Relaxed structures: I41/amd MoB(001) on P-3m1 SrZn2As2(0001)

5 cells of MoB(001) on 3 of SrZn2As2(0001), with [1-10] along [11-20]; the film is strained by −0.9% and −4.6% in the plane and +2.7% along its normal. The learned potential PET-MAD placed the film on the substrate, for up to three pairs of terminations. DFT then relaxed up to 6 Å on each side of the interface, with the rest of the substrate held and the rest of the film rigid, and the same atoms of each slab alone.

The interface (24 As, 30 B, 30 Mo, 12 Sr and 24 Zn atoms), relaxed in r2SCAN+rVV10:
120
Lattice="4.2022 0 0 -2.1011 10.9177 0 0 0 53.76" pbc="T T F"
Zn 2.1 1.214 6.851
Zn -0.001 4.853 6.851
Zn 2.1 8.492 6.851
As -0.003 2.425 7.199
As 2.098 6.065 7.199
As -0.003 9.704 7.199
Sr 0 0.004 9.305
Sr 2.101 3.643 9.305
Sr 0 7.282 9.305
As 2.101 1.213 11.276
As 0 4.852 11.276
As 2.101 8.492 11.276
Zn 0 2.426 11.996
Zn 2.101 6.065 11.996
Zn 0 9.705 11.996
Zn 2.101 1.213 13.865
Zn 0 4.852 13.865
Zn 2.101 8.492 13.865
As 0 2.426 14.585
As 2.101 6.065 14.585
As 0 9.705 14.585
Sr 0 0 16.554
Sr 2.101 3.639 16.554
Sr 0 7.279 16.554
As 2.101 1.213 18.523
As 0 4.852 18.523
As 2.101 8.492 18.523
Zn 0 2.426 19.243
Zn 2.101 6.065 19.243
Zn 0 9.705 19.243
Zn 2.101 1.213 21.111
Zn 0 4.852 21.111
Zn 2.101 8.492 21.111
As 0 2.426 21.832
As 2.101 6.065 21.832
As 0 9.705 21.832
Sr 0 0 23.801
Sr 2.101 3.639 23.801
Sr 0 7.279 23.801
As 2.101 1.213 25.77
As 0 4.852 25.77
As 2.101 8.492 25.77
Zn 0 2.426 26.49
Zn 2.101 6.065 26.49
Zn 0 9.705 26.49
Zn 2.101 1.213 28.358
Zn 0 4.852 28.358
Zn 2.101 8.492 28.358
As 0.002 9.682 29.041
As -0.023 2.443 29.087
As 2.099 6.055 29.099
Sr -2.094 10.896 30.927
Sr 2.006 3.638 31.091
Sr -0.009 7.273 31.061
As 2.116 1.134 32.854
As 2.135 8.565 32.956
As -0.324 4.707 33.463
Zn -0.023 2.1 33.633
Zn 0.065 9.724 33.574
Zn 1.76 6.253 33.686
B 0.558 5.311 35.418
B 0.475 0.936 35.569
B 2.592 3.125 35.631
B 2.652 7.45 35.591
B 0.492 9.63 35.661
Mo 2.574 0.948 35.77
Mo -1.609 9.617 35.849
Mo 0.496 3.153 35.993
Mo 2.664 5.286 35.969
Mo 0.543 7.459 36.068
Mo 0.501 0.925 37.84
Mo 2.612 3.104 37.894
Mo 0.527 5.292 37.874
Mo 2.622 7.486 37.887
Mo 0.503 9.68 37.866
B 2.603 0.928 38.588
B 0.512 3.103 38.592
B 2.622 5.294 38.605
B 0.518 7.488 38.603
B -1.595 9.67 38.597
B 1.554 2.01 39.615
B -0.533 4.206 39.623
B 1.567 6.39 39.628
B -0.537 8.581 39.626
B 1.56 10.761 39.613
Mo 3.661 2.017 40.368
Mo 1.564 4.2 40.367
Mo -0.532 6.391 40.368
Mo 1.562 8.579 40.371
Mo -0.543 10.759 40.367
Mo 1.563 2.022 42.175
Mo -0.538 4.206 42.175
Mo 1.563 6.389 42.175
Mo -0.538 8.573 42.175
Mo 1.563 10.757 42.175
B 3.664 2.021 42.911
B 1.563 4.205 42.911
B -0.538 6.388 42.911
B 1.563 8.572 42.911
B -0.538 10.755 42.911
B 2.614 0.93 43.957
B 0.513 3.114 43.957
B 2.614 5.298 43.957
B 0.513 7.481 43.957
B -1.588 9.665 43.957
Mo 0.513 0.93 44.648
Mo 2.615 3.114 44.648
Mo 0.513 5.297 44.648
Mo 2.615 7.481 44.648
Mo 0.513 9.664 44.648
Mo 2.615 0.936 46.589
Mo 0.514 3.12 46.589
Mo 2.615 5.303 46.589
Mo 0.514 7.487 46.589
Mo -1.587 9.67 46.589
B 0.514 0.937 46.927
B 2.615 3.121 46.927
B 0.514 5.304 46.927
B 2.615 7.488 46.927
B 0.514 9.671 46.927

The strained slab of I41/amd MoB(001) alone (30 B and 30 Mo atoms), relaxed in r2SCAN+rVV10:
60
Lattice="4.2022 0 0 -2.1011 10.9177 0 0 0 25.6" pbc="T T F"
B 0.485 0.917 7.092
B 2.586 3.101 7.093
B 0.485 5.285 7.093
B 2.586 7.468 7.093
B 0.485 9.652 7.093
Mo 2.586 0.917 7.544
Mo 0.485 3.101 7.545
Mo 2.586 5.285 7.544
Mo 0.485 7.468 7.545
Mo -1.616 9.652 7.545
Mo 0.485 0.918 9.409
Mo 2.586 3.101 9.409
Mo 0.485 5.285 9.409
Mo 2.586 7.468 9.409
Mo 0.485 9.652 9.409
B 2.586 0.918 10.133
B 0.485 3.101 10.133
B 2.586 5.285 10.133
B 0.485 7.468 10.133
B -1.616 9.652 10.133
B 1.536 2.009 11.162
B -0.566 4.193 11.162
B 1.535 6.377 11.162
B -0.566 8.56 11.162
B 1.535 10.744 11.162
Mo 3.636 2.01 11.902
Mo 1.536 4.193 11.902
Mo -0.566 6.377 11.902
Mo 1.535 8.56 11.902
Mo -0.566 10.744 11.902
Mo 1.536 2.009 13.715
Mo -0.566 4.193 13.715
Mo 1.535 6.377 13.715
Mo -0.566 8.56 13.715
Mo 1.536 10.744 13.715
B 3.636 2.008 14.451
B 1.535 4.192 14.451
B -0.566 6.375 14.451
B 1.535 8.559 14.451
B -0.566 10.743 14.451
B 2.587 0.918 15.497
B 0.485 3.101 15.497
B 2.587 5.285 15.497
B 0.485 7.468 15.497
B -1.616 9.652 15.497
Mo 0.486 0.917 16.187
Mo 2.587 3.101 16.187
Mo 0.486 5.285 16.187
Mo 2.587 7.468 16.187
Mo 0.486 9.652 16.187
Mo 2.588 0.923 18.128
Mo 0.487 3.107 18.128
Mo 2.588 5.29 18.128
Mo 0.487 7.474 18.128
Mo -1.614 9.658 18.128
B 0.487 0.924 18.466
B 2.588 3.108 18.466
B 0.487 5.292 18.466
B 2.588 7.475 18.466
B 0.487 9.659 18.466
